Relaxed surfaces of DyMgCoNi3 (R3m)

Miller indices refer to the conventional cell with roughly a = 4.9 Å, c = 12.0 Å. A slab's termination, or an adsorbate's site, needn't be the most stable one. Unless it was free, the lattice is the bulk crystal's, which may come from another functional.

A (10-11) slab with N added as an adsorbate (Co4Dy4Mg4NNi12, net moment 7 μB), relaxed in RPBE with the first 15 atoms held:
25
Lattice="5.0389 0 0 0 8.5963 0 0 0 23.5527" pbc="T T F"
Mg 2.519 4.15 6.466
Ni 0 2.868 7.046
Ni 2.519 6.86 7.029
Dy 2.519 1.147 7.381
Dy 0 5.807 7.387
Co 0 1.354 8.995
Ni 1.269 3.508 8.999
Ni 3.769 3.508 8.999
Co 2.519 5.652 8.995
Ni 1.25 7.807 8.999
Ni 3.789 7.807 8.999
Mg 2.519 1.394 10.526
Mg 0 5.692 10.526
Ni 2.519 4.241 11.036
Ni 0 8.539 11.036
Dy 0 2.812 11.52
Dy 2.519 7.121 11.745
Ni 1.253 0.772 13.005
Ni 3.786 0.772 13.005
Co 2.519 2.813 13.126
Ni 1.263 4.904 13.119
Ni 3.776 4.904 13.119
Co 0 7.248 13.161
N 0 5.772 14.048
Mg 0 2.718 14.514
